Relaxed structures: C2/c BiO2(001) on C2/c BiVO4(110)

2 cells of BiO2(001) on 2 of BiVO4(110), with [1-10] along [1-12]; the film is strained by +2.3% and −1.1% in the plane and −0.3% along its normal. The learned potential PET-MAD placed the film on the substrate, for up to three pairs of terminations. DFT then relaxed up to 6 Å on each side of the interface, with the rest of the substrate held and the rest of the film rigid, and the same atoms of each slab alone.

The interface (48 Bi, 128 O and 16 V atoms), relaxed in r2SCAN+rVV10:
192
Lattice="2.556 6.323 0 -7.6648 6.323 0 0 0 53.76" pbc="T T F"
O -2.111 3.998 6.862
O -4.666 10.321 6.862
Bi -6.341 8.445 7.095
Bi -1.23 8.445 7.095
O -5.754 6.286 7.275
O -0.643 6.286 7.275
O -0.542 1.022 7.738
O -3.097 7.345 7.738
V -1.162 4.812 7.938
V -3.716 11.135 7.938
O 0.271 3.776 8.233
O -2.283 10.099 8.233
O -5.258 8.541 8.947
O -0.148 8.541 8.947
V -1.294 1.169 9.238
V -3.848 7.492 9.238
O -1.978 5.037 9.476
O -4.532 11.36 9.476
O -4.516 6.094 10.005
O 0.594 6.094 10.005
O -0.105 1.76 10.272
Bi -3.783 3.891 10.332
Bi 1.328 3.891 10.332
O -2.659 8.083 10.272
Bi -6.361 6.47 11.583
Bi -1.25 6.469 11.583
O -2.524 2.226 11.697
O -5.079 8.549 11.697
O -0.561 4.168 11.926
O -3.116 10.491 11.926
O -3.116 5.145 12.358
O 1.994 5.145 12.358
V -1.274 2.811 12.715
V -3.829 9.134 12.715
O 0.003 1.681 13.006
O -2.552 8.004 13.006
O -5.106 6.604 13.602
O 0.004 6.604 13.602
V -3.83 5.473 13.893
V 1.281 5.473 13.893
O -1.988 3.14 14.25
O -4.542 9.463 14.25
O -4.543 4.116 14.682
O 0.568 4.116 14.682
O -2.553 6.018 14.925
O -5.107 12.341 14.925
Bi -6.385 8.103 15.057
Bi -1.274 8.103 15.057
Bi -1.275 4.433 16.231
Bi -3.83 10.756 16.231
O -5.107 6.518 16.362
O 0.003 6.518 16.362
O -0.563 2.097 16.606
O -3.117 8.42 16.606
O -3.118 3.074 17.038
O -5.672 9.397 17.038
V -3.83 7.063 17.395
V 1.28 7.063 17.395
O -2.553 5.932 17.686
O -5.108 12.255 17.686
O -5.108 4.533 18.282
O 0.002 4.533 18.282
V -3.831 3.402 18.573
V 1.279 3.402 18.573
O -4.544 7.392 18.93
O 0.567 7.392 18.93
O 0.608 2.032 19.328
O -1.943 8.364 19.371
O -2.587 4.021 19.568
O -5.122 10.287 19.62
Bi -6.402 6.021 19.65
Bi -1.323 6.03 19.716
Bi -1.381 2.329 20.937
Bi -3.865 8.68 21.026
O -5.061 4.449 21.128
O 0.021 4.391 21.122
O 1.982 6.395 21.058
O -3.102 6.363 21.326
V 1.359 5.063 21.948
O -0.583 7.442 21.856
V -3.796 4.99 22.122
O -5.597 7.568 22.067
O -2.616 3.83 22.314
O -4.929 10.349 22.33
O -0.47 2.026 22.935
O -2.741 8.705 23.163
O 0.781 5.52 23.449
V -1.379 7.639 23.376
V -6.62 7.766 23.443
O -4.549 5.171 23.747
O -2.02 6.101 24.068
O -6.884 6.332 24.307
Bi -3.922 10.492 24.347
Bi -0.694 4.101 24.436
O -0.439 8.179 24.611
O -6.276 9.063 24.554
O -4.363 7.695 25.509
Bi -3.509 5.891 25.641
O -2.538 4.109 25.797
O 0.232 4.627 26.284
O -5.138 4.693 26.297
Bi -5.92 8.318 26.947
Bi -0.856 8.794 27.04
O -2.228 6.406 27.214
O -7.321 6.449 27.46
O -1.558 3.02 27.994
Bi -0.743 5.027 28.032
O -4.17 9.371 27.956
Bi -6.043 5.019 28.198
O -4.837 6.803 28.212
O 0.064 6.971 28.224
O -4.273 3.897 28.834
O 0.881 3.922 28.899
Bi -0.887 1.373 29.423
Bi -3.412 7.73 29.504
O -1.773 5.29 29.878
O -4.245 11.549 30.118
O -2.565 2.196 30.63
O -5.118 8.495 30.609
Bi -3.34 4.133 30.752
Bi -5.939 10.453 30.79
O -4.166 6.066 30.901
O 0.905 6.061 30.898
O 0.122 2.987 31.525
O -2.433 9.31 31.525
Bi -5.826 6.861 32.082
Bi -0.715 6.861 32.082
O -2.434 4.411 32.637
O -4.988 10.734 32.637
O -4.186 7.633 33.282
O 0.924 7.633 33.282
Bi -0.805 3.247 33.395
Bi -3.36 9.57 33.395
O -5.088 5.184 33.509
O 0.023 5.184 33.509
O 0.823 2.083 34.154
O -1.732 8.406 34.154
Bi -3.45 5.956 34.71
Bi 1.661 5.956 34.71
O -1.732 3.506 35.265
O -4.287 9.829 35.265
O -5.088 6.729 35.911
O 0.022 6.729 35.911
Bi -5.915 8.666 36.024
Bi -0.805 8.666 36.024
O -4.188 4.28 36.138
O 0.923 4.28 36.138
O 0.121 1.179 36.782
O -2.433 7.502 36.782
Bi -5.826 5.053 37.339
Bi -0.715 5.053 37.339
O -2.434 2.603 37.895
O -4.988 8.926 37.895
O -4.186 5.825 38.539
O 0.924 5.825 38.539
Bi -0.805 1.439 38.653
Bi -3.36 7.762 38.653
O 0.022 3.376 38.767
O -2.532 9.699 38.767
O -6.842 6.598 39.411
O -1.732 6.598 39.411
Bi -3.45 4.149 39.968
Bi 1.661 4.149 39.968
O -1.732 1.699 40.523
O -4.287 8.022 40.523
O -5.045 4.994 41.155
O 0.1 4.991 41.238
Bi -5.894 6.878 41.255
Bi -0.825 6.895 41.308
O 0.918 2.497 41.417
O -1.566 8.836 41.43
O -2.361 5.74 42.213
O -4.814 11.943 42.25
Bi -0.733 3.318 42.581
Bi -3.3 9.567 42.618
O -4.966 7.329 43.103
O 0.182 7.168 43.193
O -4.397 4.257 43.834
Bi 1.663 5.932 43.898
O 0.019 1.647 44.017
O 0.702 4.107 43.955
O -2.429 8.018 44.047
Bi -3.355 6.145 44.085
O -4.468 9.864 44.725
Bi -5.861 8.317 45.014
O -2.256 4.842 45.194
Bi -3.531 2.978 45.349
O -4.717 6.683 45.633
O 2.351 6.011 45.798
O -2.363 9.779 46.774
Bi -4.319 10.617 46.79
O -5.955 9.157 46.867

The strained slab of C2/c BiO2(001) alone (32 Bi and 64 O atoms), relaxed in r2SCAN+rVV10:
96
Lattice="2.556 6.323 0 -7.6648 6.323 0 0 0 35.84" pbc="T T F"
O -0.875 8.722 7.022
O -4.27 7.86 7.332
Bi -2.35 7.093 7.355
O -5.028 4.6 8.3
O -2.159 5.09 8.676
Bi -3.479 3.316 8.813
Bi -5.652 8.328 8.785
O -7.176 6.578 9.283
O -2.045 7.908 9.301
O -1.66 2.852 9.858
O 0.289 6.446 9.869
Bi -5.981 5.11 10.062
O -4.732 6.885 10.126
Bi -0.797 4.802 10.239
O -4.284 9.497 10.152
O -4.268 3.949 10.835
O 0.766 3.616 10.868
Bi -0.953 1.136 11.209
Bi -3.307 7.873 11.385
O -1.868 5.32 11.883
O -4.417 11.691 11.918
O -2.607 2.153 12.52
O -5.081 8.482 12.63
Bi -5.913 10.376 12.743
Bi -3.38 4.106 12.781
O 0.779 5.93 12.762
O -4.233 6.001 12.855
O 0.122 2.966 13.498
O -2.433 9.289 13.498
Bi -5.826 6.84 14.055
Bi -0.715 6.84 14.055
O -2.434 4.39 14.61
O -4.988 10.713 14.61
O -4.186 7.612 15.255
O 0.924 7.612 15.255
Bi -0.805 3.226 15.368
Bi -3.36 9.549 15.368
O -5.088 5.163 15.482
O 0.023 5.163 15.482
O 0.823 2.062 16.127
O -1.732 8.385 16.127
Bi -3.45 5.935 16.683
Bi 1.661 5.935 16.683
O -1.732 3.485 17.238
O -4.286 9.808 17.238
O -5.088 6.708 17.884
O 0.023 6.708 17.884
Bi -5.915 8.645 17.997
Bi -0.805 8.645 17.997
O -4.188 4.259 18.111
O 0.923 4.259 18.111
O 0.122 1.158 18.756
O -2.433 7.481 18.756
Bi -5.826 5.032 19.312
Bi -0.715 5.032 19.312
O -2.434 2.582 19.868
O -4.988 8.905 19.868
O -4.186 5.804 20.512
O 0.924 5.804 20.512
Bi -0.805 1.418 20.626
Bi -3.36 7.741 20.626
O 0.022 3.355 20.74
O -2.532 9.678 20.74
O -6.842 6.577 21.385
O -1.732 6.577 21.385
Bi -3.45 4.127 21.941
Bi 1.661 4.127 21.941
O -1.732 1.677 22.496
O -4.287 8 22.496
O -5.045 4.973 23.128
O 0.1 4.97 23.211
Bi -5.894 6.857 23.228
Bi -0.824 6.873 23.281
O 0.918 2.476 23.39
O -1.566 8.815 23.403
O -2.361 5.719 24.186
O -4.814 11.922 24.223
Bi -0.733 3.297 24.554
Bi -3.3 9.546 24.591
O -4.966 7.308 25.076
O 0.183 7.147 25.166
O -4.397 4.236 25.807
O 0.702 4.086 25.928
Bi 1.663 5.91 25.871
O 0.019 1.626 25.99
O -2.429 7.997 26.02
Bi -3.355 6.124 26.058
O -4.468 9.843 26.699
Bi -5.861 8.296 26.987
O -2.256 4.821 27.167
Bi -3.53 2.957 27.322
O -4.717 6.662 27.606
O 2.351 5.99 27.771
O -2.363 9.757 28.747
O -5.955 9.136 28.84
Bi -4.319 10.596 28.763

The interface (48 Bi, 128 O and 16 V atoms), relaxed in r2SCAN+rVV10:
192
Lattice="2.556 6.323 0 -7.6648 6.323 0 0 0 56" pbc="T T F"
O -2.111 3.998 7.135
O -4.666 10.321 7.135
Bi -6.341 8.445 7.368
Bi -1.23 8.445 7.368
O -5.754 6.286 7.548
O -0.643 6.286 7.548
O -0.542 1.022 8.011
O -3.097 7.345 8.011
V -1.162 4.812 8.211
V -3.716 11.135 8.211
O 0.271 3.776 8.506
O -2.283 10.099 8.506
O -5.258 8.541 9.22
O -0.148 8.541 9.22
V -1.294 1.169 9.511
V -3.848 7.492 9.511
O -1.978 5.037 9.749
O -4.532 11.36 9.749
O -4.516 6.094 10.278
O 0.594 6.094 10.278
O -0.105 1.76 10.545
O -2.659 8.083 10.545
Bi -3.783 3.891 10.606
Bi 1.328 3.891 10.606
Bi -6.361 6.47 11.856
Bi -1.25 6.469 11.856
O -2.524 2.226 11.97
O -5.079 8.549 11.97
O -0.561 4.168 12.199
O -3.116 10.491 12.199
O -3.116 5.145 12.631
O 1.994 5.145 12.631
V -1.274 2.811 12.988
V -3.829 9.134 12.988
O 0.003 1.681 13.279
O -2.552 8.004 13.279
O -5.106 6.604 13.875
O 0.004 6.604 13.875
V -3.83 5.473 14.166
V 1.281 5.473 14.166
O -1.988 3.14 14.523
O -4.542 9.463 14.523
O -4.543 4.116 14.955
O 0.568 4.116 14.955
O -2.553 6.018 15.198
O -5.107 12.341 15.198
Bi -6.385 8.103 15.33
Bi -1.274 8.103 15.33
Bi -1.275 4.433 16.504
Bi -3.83 10.756 16.504
O -5.107 6.518 16.636
O 0.003 6.518 16.636
O -0.563 2.097 16.879
O -3.117 8.42 16.879
O -3.118 3.074 17.311
O -5.672 9.397 17.311
V -3.83 7.063 17.668
V 1.28 7.063 17.668
O -2.553 5.932 17.959
O -5.108 12.255 17.959
O -5.108 4.533 18.555
O 0.002 4.533 18.555
V -3.831 3.402 18.846
V 1.279 3.402 18.846
O -4.544 7.392 19.203
O 0.567 7.392 19.203
O 0.595 2.033 19.615
O -1.955 8.347 19.598
O -2.559 3.977 19.863
O -5.119 10.291 19.871
Bi -6.404 6.009 19.994
Bi -1.289 6.015 19.964
Bi -1.256 2.33 21.212
O -5.019 4.442 21.243
Bi -3.886 8.626 21.194
O 0.095 4.4 21.263
O 1.964 6.407 21.522
O -3.104 6.443 21.594
O -5.653 7.468 22.098
O -0.567 7.482 22.112
V -3.821 5.027 22.3
V 1.305 5.006 22.306
O -2.419 3.998 22.623
O -4.946 10.29 22.636
O -0.227 2.366 23.308
O -2.76 8.786 23.308
V -6.459 7.688 23.645
V -1.352 7.766 23.598
O -4.58 5.205 23.775
O 0.538 5.236 23.76
O -6.982 6.241 24.328
Bi -1.338 3.985 24.533
O -1.888 6.337 24.508
Bi -3.868 10.323 24.508
O -0.357 8.542 24.649
O -5.518 8.554 24.736
O -3.128 4.809 26.335
O -2.747 8.5 26.437
O -0.406 5.229 26.623
Bi -2.022 6.548 26.695
O -0.41 7.913 27.555
Bi -4.155 3.429 27.811
Bi 0.778 4.402 28.114
O 2.061 6.213 28.424
O -2.759 6.522 28.672
O -3.68 9.432 29.042
O -1.083 3.246 29.06
O -5.292 5.717 29.265
Bi 0.789 7.587 29.292
O -0.205 5.656 29.527
Bi -4.379 7.54 29.502
O -6.089 8.653 30.064
O -0.873 8.668 30.132
Bi -4.204 11.175 30.537
Bi -1.777 4.745 30.668
O -0.897 0.997 31.192
O -3.487 7.297 31.321
O -0.111 4.017 31.843
O -2.605 10.358 31.771
Bi 0.728 2.092 31.983
Bi -1.8 8.403 31.993
O -6.083 6.484 32.058
O -1.02 6.463 32.123
O -2.757 3.243 32.731
O -5.312 9.566 32.731
Bi -4.475 5.692 33.287
Bi 0.636 5.692 33.287
O -0.202 1.819 33.843
O -2.756 8.142 33.843
O -1.004 4.92 34.487
O -3.558 11.243 34.487
Bi -1.83 2.983 34.601
Bi -4.385 9.306 34.601
O -5.212 7.369 34.715
O -0.102 7.369 34.715
O -3.458 4.147 35.36
O 1.652 4.147 35.36
Bi -6.851 6.597 35.916
Bi -1.74 6.597 35.916
O -0.904 2.724 36.471
O -3.458 9.047 36.471
O -5.212 5.824 37.116
O -0.102 5.824 37.116
Bi -4.385 3.887 37.23
Bi 0.725 3.887 37.23
O -6.113 8.273 37.343
O -1.002 8.273 37.343
O -2.757 5.051 37.988
O -5.311 11.374 37.988
Bi -4.475 7.5 38.545
Bi 0.636 7.5 38.545
O -0.202 3.627 39.1
O -2.756 9.95 39.1
O -6.114 6.728 39.745
O -1.004 6.728 39.745
Bi -1.83 4.791 39.858
Bi -4.385 11.114 39.858
O -2.658 2.854 39.972
O -5.212 9.177 39.972
O -3.458 5.955 40.617
O 1.652 5.955 40.617
Bi 0.814 2.082 41.173
Bi -1.74 8.405 41.173
O -0.903 4.532 41.728
O -3.458 10.855 41.728
Bi 0.712 5.681 42.435
O -5.224 7.629 42.425
O -0.111 7.61 42.361
Bi -4.382 5.678 42.495
O -3.573 3.727 42.663
O -6.126 10.066 42.747
O -0.251 0.523 43.281
O -2.84 6.803 43.457
Bi -1.903 2.952 43.712
Bi -4.465 9.194 43.822
O -0.155 5.422 44.324
O -5.339 5.362 44.4
Bi -6.946 6.54 45.048
O -0.791 8.36 45.011
O -5.896 8.366 45.187
Bi -1.798 6.449 45.284
O -2.438 4.449 45.458
O -5.195 10.993 45.673
Bi 0.445 3.957 46.117
O -0.562 1.39 46.26
O -2.893 7.74 46.412
Bi -1.636 9.603 46.541
O -0.371 5.933 46.899
O -2.833 2.586 47.934
Bi 0.921 7.267 48.042
O 0.613 3.642 48.433
O 0.179 2.499 48.893

The strained slab of C2/c BiO2(001) alone (32 Bi and 64 O atoms), relaxed in r2SCAN+rVV10:
96
Lattice="2.556 6.323 0 -7.6648 6.323 0 0 0 35.84" pbc="T T F"
O -3.474 5.076 6.643
O -2.795 8.326 6.621
O -0.495 5.229 6.789
Bi -2.091 6.459 7.109
O -0.474 7.931 7.798
Bi -1.767 9.72 7.942
Bi 0.717 4.458 8.294
O 2.002 6.27 8.635
O -2.714 6.565 9.093
O -3.716 9.425 9.25
O -1.105 3.291 9.296
O -5.325 5.734 9.508
Bi 0.742 7.641 9.523
O -0.242 5.693 9.74
Bi -4.428 7.552 9.784
O -6.119 8.694 10.3
O -0.912 8.748 10.363
Bi -4.245 11.209 10.78
Bi -1.816 4.774 10.892
O -0.934 1.043 11.42
O -3.567 7.377 11.617
O -2.649 10.401 12.007
O -0.133 4.066 12.076
Bi 0.688 2.14 12.22
Bi -1.832 8.449 12.227
O -6.133 6.519 12.283
O -1.054 6.513 12.346
O -2.794 3.292 12.966
O -5.348 9.615 12.966
Bi -4.512 5.742 13.522
Bi 0.599 5.742 13.522
O -0.239 1.869 14.078
O -2.793 8.192 14.078
O -1.041 4.97 14.722
O -3.595 11.293 14.722
Bi -1.867 3.033 14.836
Bi -4.422 9.355 14.836
O -5.249 7.419 14.95
O -0.139 7.419 14.95
O -3.495 4.197 15.595
O 1.615 4.197 15.595
Bi -6.888 6.646 16.151
Bi -1.777 6.646 16.151
O -0.94 2.773 16.706
O -3.495 9.096 16.706
O -5.249 5.873 17.351
O -0.139 5.873 17.351
Bi -4.422 3.936 17.465
Bi 0.688 3.936 17.465
O -6.15 8.322 17.579
O -1.039 8.322 17.579
O -2.794 5.1 18.223
O -5.348 11.423 18.223
Bi 0.599 7.55 18.78
Bi -4.511 7.55 18.78
O -0.238 3.677 19.335
O -2.793 10 19.335
O -6.151 6.778 19.98
O -1.04 6.778 19.98
Bi -1.867 4.84 20.093
Bi -4.421 11.163 20.093
O -2.695 2.904 20.207
O -5.249 9.227 20.207
O -3.495 6.004 20.852
O 1.616 6.004 20.852
Bi 0.777 2.131 21.408
Bi -1.777 8.454 21.408
O -0.94 4.581 21.963
O -3.495 10.904 21.963
O -0.148 7.66 22.596
Bi -4.418 5.727 22.73
Bi 0.675 5.731 22.67
O -5.261 7.678 22.66
O -3.61 3.777 22.898
O 1.502 3.792 22.982
O -0.288 0.573 23.516
O -2.877 6.852 23.692
Bi -1.94 3.001 23.947
Bi -4.502 9.243 24.057
O -5.375 5.412 24.635
O -0.192 5.472 24.559
O -0.827 8.41 25.246
Bi -6.982 6.59 25.283
O -5.933 8.415 25.422
Bi -1.835 6.499 25.519
O -2.475 4.499 25.694
O -5.232 11.042 25.909
Bi 0.408 4.007 26.352
O -0.599 1.439 26.495
O -2.929 7.79 26.647
Bi -1.672 9.653 26.777
O -0.408 5.982 27.134
O -2.869 2.635 28.17
Bi 0.885 7.317 28.277
O 0.576 3.692 28.668
O 0.142 2.549 29.128
